Relaxed structures from a DFT study of B on Si's site at the Si core of the basal 30° Shockley partial in SiC (P63mc)

They can include metastable forms and reference structures, such as a clean host or a free molecule. Learned potentials proposed many of the starting structures, and made any amorphous part.

The defect in the perfect supercell (BC448Si447, net moment 1 μB), relaxed in r2SCAN:
896
Lattice="18.6574 -20.1532 -1.5388 18.6574 20.1532 1.5388 0 0 12.3107" pbc="T T T"
Si 17.775 -17.645 0
C 17.77 -15.746 0
Si 15.995 -15.12 0
Si 21.321 -15.121 0
C 15.993 -13.23 0
C 21.323 -13.23 0
Si 14.216 -12.598 0
Si 19.546 -12.599 0
Si 24.876 -12.598 0
C 14.215 -10.703 0
C 19.546 -10.703 0
C 24.877 -10.702 0
Si 10.66 -10.078 0.001
Si 15.992 -10.079 0
Si 21.323 -10.079 0
Si 26.655 -10.078 0
C 10.659 -8.189 0.001
C 15.991 -8.19 0
C 21.323 -8.19 0
C 26.655 -8.189 0
Si 7.102 -7.555 0.001
Si 12.436 -7.558 0.001
Si 17.768 -7.559 0
Si 23.1 -7.559 0
Si 28.433 -7.558 0
C 7.1 -5.661 0.002
C 12.434 -5.663 0
C 17.768 -5.664 0
C 23.101 -5.664 0
C 28.433 -5.663 -0.001
Si 5.317 -5.033 0.004
Si 10.656 -5.039 0.001
Si 15.99 -5.04 0
Si 21.323 -5.04 0
Si 26.657 -5.04 -0.001
Si 31.991 -5.038 -0.001
C 10.656 -3.151 0.001
C 15.99 -3.151 0
C 21.323 -3.151 0
C 26.657 -3.151 -0.001
C 31.991 -3.151 0
C 5.308 -3.148 0.008
Si 3.504 -2.52 0.023
Si 8.876 -2.519 0.002
Si 14.213 -2.52 0
Si 19.546 -2.52 0
Si 24.879 -2.52 -0.001
Si 30.214 -2.52 -0.001
C 3.547 -0.627 0
C 8.881 -0.625 0.001
C 14.214 -0.625 0.001
C 19.546 -0.625 0
C 24.879 -0.625 0
C 30.212 -0.625 0
C 35.54 -0.627 0.002
Si 5.32 -0.005 0.004
Si 10.658 -0.002 0.001
Si 15.991 -0.001 0
Si 21.324 -0.001 0
Si 26.657 -0.001 0
Si 31.991 -0.002 0
C 18.662 -18.286 1.532
Si 20.433 -17.645 1.536
C 15.104 -15.742 1.539
C 20.434 -15.746 1.539
Si 18.658 -15.121 1.538
C 13.327 -13.228 1.539
C 18.658 -13.231 1.539
C 23.988 -13.23 1.538
Si 16.881 -12.599 1.539
Si 22.211 -12.599 1.538
C 11.549 -10.702 1.539
C 16.881 -10.703 1.539
C 22.212 -10.703 1.539
Si 13.326 -10.079 1.539
Si 18.657 -10.08 1.539
Si 23.989 -10.079 1.539
C 7.993 -8.188 1.539
C 13.325 -8.19 1.539
C 18.657 -8.19 1.539
C 23.989 -8.19 1.539
C 29.321 -8.189 1.539
Si 9.769 -7.557 1.539
Si 15.102 -7.559 1.539
Si 20.434 -7.559 1.539
Si 25.767 -7.558 1.539
C 9.768 -5.663 1.539
C 15.101 -5.664 1.539
C 20.434 -5.664 1.539
C 25.767 -5.663 1.538
C 31.099 -5.663 1.538
Si 7.988 -5.037 1.539
Si 13.323 -5.04 1.539
Si 18.657 -5.04 1.539
Si 23.99 -5.04 1.538
Si 29.323 -5.039 1.538
C 13.323 -3.151 1.539
C 18.657 -3.151 1.539
C 23.99 -3.151 1.538
C 29.324 -3.151 1.538
C 7.987 -3.15 1.54
Si 6.202 -2.52 1.54
Si 11.545 -2.52 1.539
Si 16.879 -2.52 1.539
Si 22.213 -2.52 1.538
Si 27.546 -2.52 1.538
Si 32.884 -2.52 1.537
C 0.885 -0.745 1.537
C 6.214 -0.626 1.54
C 11.547 -0.625 1.54
C 16.88 -0.625 1.539
C 22.213 -0.625 1.539
C 27.545 -0.625 1.538
C 32.877 -0.626 1.538
Si 2.633 -0.04 1.542
Si 7.99 -0.002 1.54
Si 13.325 -0.001 1.54
Si 18.657 -0.001 1.539
Si 23.99 -0.001 1.539
Si 29.324 -0.001 1.538
Si 34.659 -0.003 1.539
C 2.656 1.867 1.539
C 7.993 1.886 1.539
C 13.325 1.887 1.539
C 18.657 1.887 1.539
C 23.989 1.887 1.539
C 29.321 1.887 1.539
C 34.651 1.886 1.538
Si 4.433 2.507 1.54
Si 9.77 2.518 1.54
Si 15.103 2.519 1.539
Si 20.434 2.519 1.539
Si 25.766 2.519 1.539
Si 31.099 2.518 1.539
C 4.439 4.406 1.539
C 9.772 4.413 1.539
C 15.103 4.414 1.539
C 20.434 4.414 1.539
C 25.765 4.413 1.539
C 31.096 4.413 1.539
Si 7.994 5.036 1.539
Si 13.326 5.038 1.539
Si 18.657 5.038 1.539
Si 23.988 5.038 1.539
Si 29.32 5.037 1.538
C 7.996 6.925 1.539
C 13.327 6.927 1.539
C 18.658 6.927 1.539
C 23.988 6.926 1.539
C 29.319 6.926 1.539
Si 11.551 7.558 1.539
Si 16.881 7.559 1.539
Si 22.21 7.559 1.539
Si 27.541 7.557 1.539
C 11.552 9.452 1.539
C 16.882 9.453 1.539
C 22.21 9.453 1.539
C 27.541 9.452 1.539
Si 13.329 10.078 1.539
Si 18.659 10.08 1.54
Si 23.985 10.079 1.54
C 13.33 11.965 1.539
C 18.659 11.966 1.54
C 23.984 11.967 1.541
Si 15.108 12.599 1.539
Si 20.433 12.604 1.542
C 15.108 14.491 1.539
C 20.434 14.492 1.54
Si 18.671 15.16 1.56
C 18.719 17.044 1.639
Si 16.925 17.634 1.56
Si 18.676 20.114 1.565
Si 17.775 -17.647 3.072
C 17.771 -15.747 3.076
Si 15.995 -15.12 3.076
Si 21.322 -15.12 3.077
C 15.993 -13.23 3.078
C 21.323 -13.23 3.077
Si 14.216 -12.598 3.078
Si 19.546 -12.599 3.077
Si 24.876 -12.598 3.077
C 14.215 -10.703 3.078
C 19.546 -10.703 3.078
C 24.877 -10.702 3.077
Si 10.66 -10.078 3.078
Si 15.992 -10.079 3.078
Si 21.323 -10.079 3.078
Si 26.655 -10.078 3.078
C 10.659 -8.189 3.078
C 15.991 -8.19 3.078
C 21.323 -8.19 3.078
C 26.655 -8.189 3.077
Si 7.102 -7.555 3.078
Si 12.436 -7.558 3.078
Si 17.768 -7.559 3.078
Si 23.1 -7.559 3.078
Si 28.433 -7.558 3.078
C 7.1 -5.661 3.077
C 12.434 -5.663 3.078
C 17.768 -5.664 3.078
C 23.101 -5.664 3.077
C 28.433 -5.663 3.077
Si 5.317 -5.033 3.075
Si 10.656 -5.039 3.078
Si 15.99 -5.04 3.078
Si 21.323 -5.04 3.077
Si 26.657 -5.04 3.077
Si 31.991 -5.039 3.076
C 10.656 -3.151 3.078
C 15.99 -3.151 3.078
C 21.323 -3.151 3.078
C 26.657 -3.151 3.077
C 31.991 -3.151 3.076
C 5.309 -3.148 3.073
Si 3.506 -2.52 3.053
Si 8.876 -2.519 3.077
Si 14.213 -2.52 3.078
Si 19.546 -2.52 3.078
Si 24.879 -2.52 3.077
Si 30.214 -2.52 3.076
C 3.548 -0.627 3.08
C 8.881 -0.625 3.078
C 14.214 -0.625 3.078
C 19.546 -0.625 3.078
C 24.879 -0.625 3.077
C 30.212 -0.626 3.077
C 35.541 -0.627 3.074
Si 5.32 -0.005 3.078
Si 10.658 -0.002 3.078
Si 15.991 -0.001 3.078
Si 21.324 -0.001 3.078
Si 26.657 -0.001 3.078
Si 31.991 -0.002 3.077
C 5.327 1.885 3.078
C 10.659 1.887 3.078
C 15.991 1.888 3.078
C 21.323 1.887 3.078
C 26.655 1.887 3.077
C 31.987 1.887 3.077
Si 7.103 2.517 3.078
Si 12.437 2.519 3.078
Si 17.769 2.519 3.078
Si 23.1 2.519 3.078
Si 28.432 2.518 3.078
Si 33.765 2.516 3.077
C 7.106 4.412 3.078
C 12.438 4.414 3.078
C 17.769 4.414 3.078
C 23.1 4.413 3.078
C 28.431 4.413 3.078
Si 5.328 5.033 3.077
Si 10.661 5.037 3.078
Si 15.992 5.038 3.078
Si 21.323 5.038 3.077
Si 26.654 5.037 3.077
Si 31.986 5.036 3.077
C 10.662 6.926 3.078
C 15.993 6.927 3.078
C 21.323 6.926 3.078
C 26.653 6.926 3.078
Si 8.885 7.557 3.078
Si 14.216 7.559 3.078
Si 19.546 7.559 3.078
Si 24.876 7.558 3.078
Si 30.207 7.556 3.078
C 8.886 9.451 3.078
C 14.217 9.453 3.078
C 19.546 9.452 3.078
C 24.875 9.453 3.078
Si 10.663 10.076 3.078
Si 15.995 10.079 3.078
Si 21.322 10.079 3.078
Si 26.651 10.077 3.078
C 15.995 11.966 3.077
C 21.32 11.965 3.078
Si 12.442 12.596 3.077
Si 17.774 12.605 3.078
Si 23.09 12.607 3.079
C 17.773 14.492 3.078
C 23.084 14.502 3.078
Si 16.001 15.117 3.076
Si 21.295 15.159 3.077
C 15.999 17.001 3.076
C 21.212 17.04 3.08
B 19.534 17.641 3.069
C 18.719 17.042 4.52
C 18.659 -18.269 4.616
Si 20.435 -17.637 4.616
C 15.105 -15.742 4.616
C 20.435 -15.742 4.617
Si 18.658 -15.121 4.615
C 13.327 -13.228 4.616
C 18.657 -13.23 4.616
C 23.988 -13.228 4.617
Si 16.881 -12.599 4.616
Si 22.211 -12.598 4.616
C 11.549 -10.702 4.617
C 16.88 -10.703 4.617
C 22.212 -10.703 4.616
Si 13.326 -10.079 4.617
Si 18.657 -10.079 4.617
Si 23.989 -10.079 4.617
C 7.993 -8.188 4.616
C 13.325 -8.189 4.617
C 18.657 -8.19 4.617
C 23.989 -8.19 4.616
C 29.321 -8.188 4.616
Si 9.769 -7.558 4.617
Si 15.102 -7.559 4.617
Si 20.434 -7.559 4.617
Si 25.767 -7.558 4.616
C 9.768 -5.663 4.616
C 15.101 -5.664 4.617
C 20.434 -5.664 4.616
C 25.767 -5.663 4.616
C 31.1 -5.662 4.615
Si 7.988 -5.038 4.616
Si 13.323 -5.04 4.617
Si 18.657 -5.04 4.616
Si 23.99 -5.04 4.616
Si 29.324 -5.039 4.615
C 7.986 -3.15 4.615
C 13.323 -3.151 4.617
C 18.657 -3.151 4.617
C 23.99 -3.151 4.616
C 29.324 -3.151 4.616
Si 6.202 -2.519 4.611
Si 11.545 -2.52 4.617
Si 16.879 -2.52 4.617
Si 22.213 -2.52 4.616
Si 27.547 -2.52 4.616
Si 32.889 -2.519 4.608
C 0.891 -0.627 4.616
C 6.214 -0.625 4.617
C 11.547 -0.625 4.617
C 16.88 -0.625 4.617
C 22.213 -0.625 4.617
C 27.546 -0.625 4.616
C 32.879 -0.626 4.614
Si 2.663 -0.005 4.615
Si 7.99 -0.002 4.617
Si 13.324 -0.001 4.617
Si 18.657 -0.001 4.617
Si 23.99 -0.001 4.617
Si 29.324 -0.001 4.616
Si 34.66 -0.005 4.612
C 2.665 1.886 4.617
C 7.993 1.887 4.617
C 13.325 1.887 4.617
C 18.657 1.887 4.617
C 23.989 1.887 4.616
C 29.321 1.887 4.616
C 34.652 1.884 4.615
Si 4.44 2.516 4.617
Si 9.77 2.518 4.617
Si 15.103 2.519 4.617
Si 20.434 2.519 4.617
Si 25.766 2.519 4.616
Si 31.099 2.518 4.616
C 4.442 4.412 4.617
C 9.772 4.413 4.617
C 15.103 4.414 4.617
C 20.434 4.414 4.616
C 25.765 4.413 4.616
C 31.097 4.412 4.616
Si 7.995 5.036 4.616
Si 13.326 5.038 4.617
Si 18.657 5.038 4.616
Si 23.988 5.038 4.616
Si 29.32 5.037 4.616
C 7.996 6.925 4.617
C 13.327 6.927 4.617
C 18.658 6.926 4.617
C 23.988 6.926 4.616
C 29.319 6.926 4.617
Si 11.551 7.558 4.617
Si 16.881 7.559 4.616
Si 22.211 7.559 4.616
Si 27.541 7.557 4.616
C 11.552 9.452 4.617
C 16.882 9.453 4.616
C 22.21 9.453 4.617
C 27.541 9.452 4.617
Si 13.329 10.078 4.617
Si 18.659 10.08 4.616
Si 23.985 10.079 4.616
C 13.33 11.965 4.616
C 18.659 11.965 4.615
C 23.984 11.967 4.615
Si 15.108 12.599 4.616
Si 20.434 12.604 4.615
C 15.108 14.491 4.615
C 20.434 14.491 4.616
Si 18.671 15.159 4.594
Si 16.926 17.633 4.59
Si 18.678 20.113 4.592
Si 17.776 12.609 6.15
C 17.78 14.505 6.144
Si 16.004 15.12 6.149
C 16.013 17.005 6.143
Si 19.545 17.632 6.109
Si 17.772 -17.638 6.155
C 17.77 -15.742 6.155
Si 15.994 -15.119 6.155
Si 21.322 -15.118 6.155
C 15.992 -13.229 6.155
C 21.323 -13.229 6.155
Si 14.216 -12.598 6.155
Si 19.546 -12.599 6.155
Si 24.876 -12.597 6.155
C 14.215 -10.702 6.156
C 19.546 -10.703 6.155
C 24.878 -10.702 6.155
Si 10.66 -10.078 6.156
Si 15.992 -10.079 6.156
Si 21.323 -10.079 6.155
Si 26.655 -10.078 6.155
C 10.659 -8.189 6.155
C 15.991 -8.19 6.155
C 21.323 -8.19 6.155
C 26.655 -8.189 6.155
Si 7.105 -7.557 6.156
Si 12.436 -7.558 6.156
Si 17.768 -7.559 6.155
Si 23.1 -7.559 6.155
Si 28.433 -7.557 6.155
C 7.104 -5.663 6.156
C 12.435 -5.663 6.155
C 17.767 -5.664 6.155
C 23.101 -5.664 6.155
C 28.434 -5.663 6.155
Si 5.325 -5.038 6.155
Si 10.656 -5.039 6.155
Si 15.99 -5.04 6.155
Si 21.323 -5.04 6.155
Si 26.657 -5.04 6.155
Si 31.992 -5.038 6.153
C 5.326 -3.151 6.156
C 10.655 -3.151 6.155
C 15.99 -3.151 6.156
C 21.323 -3.151 6.155
C 26.658 -3.151 6.155
C 31.995 -3.15 6.151
Si 3.546 -2.52 6.152
Si 8.876 -2.52 6.154
Si 14.212 -2.52 6.156
Si 19.546 -2.52 6.155
Si 24.88 -2.52 6.155
Si 30.216 -2.52 6.153
C 3.552 -0.625 6.157
C 8.881 -0.625 6.156
C 14.213 -0.625 6.156
C 19.546 -0.625 6.155
C 24.879 -0.625 6.155
C 30.212 -0.625 6.154
C 35.541 -0.626 6.154
Si 0.006 -0.006 6.152
Si 5.327 -0.002 6.156
Si 10.658 -0.001 6.156
Si 15.991 -0.001 6.156
Si 21.324 -0.001 6.155
Si 26.657 -0.001 6.155
Si 31.992 -0.002 6.154
C 5.329 1.887 6.156
C 10.659 1.887 6.156
C 15.991 1.888 6.156
C 21.323 1.888 6.155
C 26.655 1.887 6.155
C 31.987 1.886 6.154
Si 7.105 2.518 6.156
Si 12.437 2.519 6.156
Si 17.769 2.519 6.156
Si 23.1 2.519 6.155
Si 28.433 2.518 6.155
Si 33.766 2.516 6.154
C 7.107 4.413 6.156
C 12.438 4.413 6.155
C 17.769 4.414 6.155
C 23.1 4.414 6.155
C 28.431 4.413 6.155
Si 5.33 5.036 6.155
Si 10.661 5.037 6.155
Si 15.992 5.038 6.155
Si 21.323 5.038 6.155
Si 26.654 5.037 6.155
Si 31.986 5.036 6.155
C 10.662 6.926 6.155
C 15.993 6.927 6.155
C 21.323 6.926 6.155
C 26.653 6.926 6.155
Si 8.885 7.557 6.155
Si 14.216 7.559 6.155
Si 19.546 7.559 6.155
Si 24.876 7.558 6.155
Si 30.207 7.556 6.155
C 8.886 9.452 6.155
C 14.218 9.454 6.155
C 19.546 9.453 6.155
C 24.875 9.453 6.155
Si 10.663 10.076 6.155
Si 15.996 10.08 6.155
Si 21.322 10.079 6.155
Si 26.651 10.076 6.155
C 15.997 11.969 6.154
C 21.322 11.966 6.155
Si 12.442 12.597 6.155
Si 23.097 12.598 6.156
C 23.097 14.49 6.156
Si 21.318 15.118 6.151
C 21.322 17.001 6.156
C 18.659 -18.268 7.694
Si 20.435 -17.637 7.696
C 15.105 -15.742 7.694
C 20.435 -15.742 7.694
Si 18.658 -15.121 7.695
C 13.327 -13.228 7.694
C 18.657 -13.23 7.695
C 23.988 -13.228 7.694
Si 16.881 -12.599 7.694
Si 22.211 -12.598 7.694
C 11.549 -10.702 7.694
C 16.88 -10.703 7.694
C 22.212 -10.703 7.694
Si 13.326 -10.079 7.695
Si 18.657 -10.08 7.694
Si 23.989 -10.079 7.694
C 7.994 -8.189 7.695
C 13.325 -8.189 7.694
C 18.657 -8.19 7.694
C 23.989 -8.19 7.694
C 29.322 -8.188 7.694
Si 9.77 -7.558 7.695
Si 15.102 -7.559 7.694
Si 20.434 -7.559 7.694
Si 25.767 -7.558 7.694
C 9.769 -5.663 7.695
C 15.101 -5.664 7.694
C 20.434 -5.664 7.694
C 25.767 -5.663 7.694
C 31.102 -5.661 7.693
Si 7.991 -5.039 7.695
Si 13.323 -5.04 7.694
Si 18.657 -5.04 7.694
Si 23.99 -5.04 7.694
Si 29.325 -5.039 7.693
C 7.991 -3.151 7.695
C 13.323 -3.151 7.695
C 18.657 -3.151 7.694
C 23.99 -3.151 7.694
C 29.327 -3.15 7.693
Si 6.212 -2.52 7.695
Si 11.544 -2.52 7.695
Si 16.879 -2.52 7.694
Si 22.213 -2.52 7.694
Si 27.548 -2.52 7.693
Si 32.882 -2.519 7.693
C 0.889 -0.626 7.694
C 6.216 -0.625 7.695
C 11.547 -0.625 7.695
C 16.88 -0.625 7.694
C 22.213 -0.625 7.694
C 27.546 -0.625 7.694
C 32.877 -0.625 7.693
Si 2.664 -0.003 7.696
Si 7.992 -0.002 7.696
Si 13.324 -0.001 7.695
Si 18.657 -0.001 7.694
Si 23.99 -0.001 7.694
Si 29.324 -0.002 7.694
Si 34.656 -0.003 7.694
C 2.665 1.887 7.695
C 7.994 1.887 7.695
C 13.325 1.887 7.695
C 18.657 1.888 7.694
C 23.989 1.887 7.694
C 29.322 1.887 7.694
C 34.652 1.886 7.694
Si 4.441 2.517 7.695
Si 9.771 2.518 7.695
Si 15.103 2.519 7.694
Si 20.434 2.519 7.694
Si 25.766 2.519 7.694
Si 31.1 2.517 7.694
C 4.442 4.412 7.694
C 9.772 4.413 7.694
C 15.103 4.414 7.694
C 20.434 4.414 7.694
C 25.765 4.413 7.694
C 31.097 4.412 7.694
Si 7.995 5.037 7.694
Si 13.326 5.038 7.694
Si 18.657 5.039 7.694
Si 23.988 5.038 7.694
Si 29.32 5.037 7.694
C 7.996 6.926 7.694
C 13.327 6.927 7.694
C 18.657 6.927 7.694
C 23.988 6.926 7.694
C 29.319 6.926 7.694
Si 11.551 7.558 7.694
Si 16.881 7.56 7.694
Si 22.211 7.559 7.694
Si 27.541 7.557 7.694
C 11.552 9.453 7.694
C 16.881 9.454 7.694
C 22.21 9.452 7.694
C 27.541 9.452 7.694
Si 13.33 10.078 7.694
Si 18.658 10.081 7.693
Si 23.987 10.077 7.694
C 13.331 11.966 7.694
C 18.658 11.969 7.692
C 23.986 11.964 7.694
Si 15.109 12.6 7.693
Si 20.435 12.599 7.694
C 15.111 14.493 7.691
C 20.436 14.491 7.694
Si 18.66 15.121 7.688
C 18.664 17.006 7.681
Si 16.89 17.633 7.687
Si 17.775 -17.647 9.239
C 17.771 -15.747 9.235
Si 15.995 -15.12 9.233
Si 21.322 -15.12 9.234
C 15.993 -13.23 9.233
C 21.323 -13.23 9.233
Si 14.216 -12.598 9.233
Si 19.546 -12.599 9.233
Si 24.876 -12.598 9.233
C 14.215 -10.703 9.233
C 19.546 -10.703 9.233
C 24.878 -10.702 9.233
Si 10.66 -10.078 9.234
Si 15.992 -10.079 9.233
Si 21.323 -10.079 9.233
Si 26.655 -10.078 9.233
C 10.659 -8.189 9.234
C 15.991 -8.19 9.233
C 21.323 -8.19 9.233
C 26.655 -8.189 9.233
Si 7.105 -7.557 9.234
Si 12.436 -7.558 9.234
Si 17.768 -7.559 9.233
Si 23.1 -7.559 9.233
Si 28.433 -7.557 9.233
C 7.104 -5.663 9.234
C 12.434 -5.663 9.234
C 17.767 -5.664 9.233
C 23.101 -5.664 9.233
C 28.434 -5.663 9.232
Si 5.325 -5.038 9.234
Si 10.656 -5.039 9.234
Si 15.99 -5.04 9.233
Si 21.323 -5.04 9.233
Si 26.657 -5.04 9.232
Si 31.992 -5.038 9.233
C 5.325 -3.151 9.234
C 10.655 -3.151 9.235
C 15.99 -3.151 9.233
C 21.323 -3.151 9.233
C 26.658 -3.151 9.232
C 31.995 -3.15 9.235
Si 3.545 -2.52 9.237
Si 8.876 -2.52 9.235
Si 14.212 -2.52 9.233
Si 19.546 -2.52 9.233
Si 24.88 -2.52 9.232
Si 30.216 -2.52 9.233
C 3.551 -0.626 9.234
C 8.881 -0.625 9.235
C 14.213 -0.625 9.234
C 19.546 -0.625 9.233
C 24.879 -0.625 9.233
C 30.212 -0.625 9.233
C 35.541 -0.626 9.233
Si 0.005 -0.005 9.238
Si 5.326 -0.002 9.235
Si 10.658 -0.001 9.235
Si 15.991 -0.001 9.233
Si 21.324 -0.001 9.233
Si 26.657 -0.001 9.233
Si 31.991 -0.002 9.233
C 5.329 1.887 9.234
C 10.659 1.887 9.234
C 15.991 1.888 9.233
C 21.323 1.888 9.233
C 26.655 1.887 9.233
C 31.987 1.887 9.233
Si 7.105 2.518 9.234
Si 12.437 2.519 9.234
Si 17.769 2.519 9.233
Si 23.1 2.519 9.233
Si 28.433 2.518 9.233
Si 33.766 2.516 9.234
C 7.107 4.413 9.233
C 12.438 4.414 9.233
C 17.769 4.414 9.233
C 23.1 4.414 9.233
C 28.431 4.413 9.233
Si 5.33 5.036 9.233
Si 10.661 5.037 9.233
Si 15.992 5.039 9.233
Si 21.323 5.039 9.233
Si 26.654 5.037 9.233
Si 31.986 5.036 9.233
C 10.662 6.926 9.233
C 15.993 6.927 9.233
C 21.322 6.927 9.233
C 26.653 6.926 9.233
Si 8.885 7.557 9.233
Si 14.216 7.559 9.233
Si 19.545 7.56 9.233
Si 24.876 7.558 9.233
Si 30.207 7.556 9.233
C 8.886 9.452 9.233
C 14.217 9.453 9.233
C 19.545 9.455 9.233
C 24.875 9.452 9.233
Si 10.664 10.076 9.233
Si 15.994 10.079 9.233
Si 21.322 10.078 9.233
Si 26.652 10.076 9.233
C 15.995 11.967 9.233
C 21.322 11.965 9.233
Si 12.443 12.597 9.233
Si 17.773 12.601 9.233
Si 23.098 12.597 9.234
C 17.774 14.494 9.233
C 23.098 14.49 9.233
Si 15.999 15.117 9.232
Si 21.32 15.116 9.233
C 16 17.005 9.232
C 21.322 17.002 9.234
Si 19.545 17.634 9.232
C 18.661 -18.285 10.777
Si 20.432 -17.645 10.776
C 15.104 -15.742 10.772
C 20.434 -15.746 10.772
Si 18.658 -15.122 10.773
C 13.327 -13.228 10.772
C 18.658 -13.231 10.772
C 23.988 -13.23 10.773
Si 16.881 -12.599 10.772
Si 22.211 -12.599 10.772
C 11.549 -10.702 10.772
C 16.88 -10.703 10.772
C 22.212 -10.703 10.772
Si 13.326 -10.079 10.772
Si 18.657 -10.08 10.772
Si 23.989 -10.079 10.772
C 7.993 -8.188 10.773
C 13.325 -8.19 10.772
C 18.657 -8.19 10.772
C 23.989 -8.19 10.772
C 29.321 -8.188 10.771
Si 9.769 -7.557 10.773
Si 15.102 -7.559 10.772
Si 20.434 -7.559 10.772
Si 25.767 -7.558 10.772
C 9.768 -5.663 10.773
C 15.101 -5.664 10.772
C 20.434 -5.664 10.772
C 25.767 -5.663 10.771
C 31.1 -5.662 10.771
Si 7.988 -5.038 10.774
Si 13.323 -5.04 10.772
Si 18.657 -5.04 10.772
Si 23.99 -5.04 10.771
Si 29.324 -5.039 10.771
C 7.986 -3.15 10.775
C 13.323 -3.151 10.773
C 18.657 -3.151 10.772
C 23.99 -3.151 10.771
C 29.324 -3.151 10.771
Si 6.202 -2.519 10.778
Si 11.545 -2.52 10.773
Si 16.879 -2.52 10.772
Si 22.213 -2.52 10.771
Si 27.547 -2.52 10.771
Si 32.889 -2.519 10.776
C 0.89 -0.627 10.771
C 6.214 -0.625 10.774
C 11.547 -0.625 10.773
C 16.88 -0.625 10.772
C 22.213 -0.625 10.772
C 27.546 -0.625 10.771
C 32.878 -0.626 10.772
Si 2.662 -0.004 10.776
Si 7.99 -0.002 10.774
Si 13.324 -0.001 10.773
Si 18.657 -0.001 10.772
Si 23.99 -0.001 10.772
Si 29.324 -0.001 10.772
Si 34.659 -0.005 10.776
C 2.665 1.886 10.772
C 7.993 1.887 10.773
C 13.325 1.887 10.772
C 18.657 1.888 10.772
C 23.989 1.887 10.771
C 29.321 1.887 10.771
C 34.652 1.885 10.772
Si 4.439 2.516 10.773
Si 9.77 2.518 10.773
Si 15.103 2.519 10.772
Si 20.434 2.519 10.772
Si 25.766 2.519 10.772
Si 31.099 2.518 10.772
C 4.442 4.412 10.772
C 9.772 4.413 10.772
C 15.103 4.414 10.772
C 20.434 4.414 10.772
C 25.765 4.413 10.772
C 31.097 4.412 10.772
Si 7.995 5.036 10.772
Si 13.326 5.038 10.772
Si 18.657 5.039 10.772
Si 23.988 5.038 10.772
Si 29.32 5.037 10.771
C 7.996 6.925 10.772
C 13.327 6.927 10.772
C 18.657 6.927 10.772
C 23.988 6.926 10.772
C 29.319 6.926 10.772
Si 11.551 7.558 10.772
Si 16.881 7.56 10.772
Si 22.211 7.559 10.772
Si 27.541 7.557 10.772
C 11.552 9.453 10.772
C 16.881 9.454 10.772
C 22.21 9.453 10.772
C 27.541 9.452 10.772
Si 13.33 10.078 10.772
Si 18.658 10.081 10.773
Si 23.986 10.077 10.773
C 13.331 11.966 10.772
C 18.658 11.969 10.774
C 23.986 11.964 10.773
Si 15.109 12.6 10.773
Si 20.435 12.599 10.773
C 15.111 14.493 10.773
C 20.435 14.491 10.772
Si 18.66 15.121 10.777
C 18.663 17.006 10.785
Si 16.889 17.633 10.776
C 5.327 1.885 12.311
C 10.659 1.887 12.311
C 15.991 1.888 12.311
C 21.323 1.888 12.311
C 26.655 1.887 12.31
C 31.986 1.887 12.31
Si 7.103 2.517 12.312
Si 12.437 2.519 12.311
Si 17.769 2.519 12.311
Si 23.1 2.519 12.311
Si 28.433 2.518 12.31
Si 33.765 2.516 12.311
C 7.106 4.412 12.311
C 12.438 4.413 12.311
C 17.769 4.414 12.311
C 23.1 4.414 12.31
C 28.431 4.413 12.31
Si 5.328 5.033 12.312
Si 10.66 5.037 12.311
Si 15.992 5.039 12.311
Si 21.323 5.038 12.31
Si 26.654 5.037 12.31
Si 31.986 5.036 12.31
C 10.662 6.926 12.311
C 15.993 6.927 12.311
C 21.323 6.926 12.311
C 26.653 6.926 12.311
Si 8.885 7.557 12.311
Si 14.216 7.559 12.311
Si 19.546 7.559 12.311
Si 24.876 7.558 12.311
Si 30.207 7.556 12.311
C 8.886 9.452 12.311
C 14.218 9.454 12.311
C 19.546 9.453 12.311
C 24.875 9.453 12.312
Si 10.663 10.076 12.311
Si 15.995 10.081 12.311
Si 21.322 10.079 12.312
Si 26.651 10.076 12.312
C 15.997 11.969 12.311
C 21.321 11.966 12.312
Si 12.442 12.597 12.311
Si 17.775 12.609 12.317
Si 23.097 12.598 12.312
C 17.779 14.505 12.322
C 23.097 14.49 12.311
Si 16.003 15.12 12.314
Si 21.317 15.118 12.314
C 16.012 17.006 12.322
C 21.32 17.001 12.312
Si 19.543 17.633 12.354
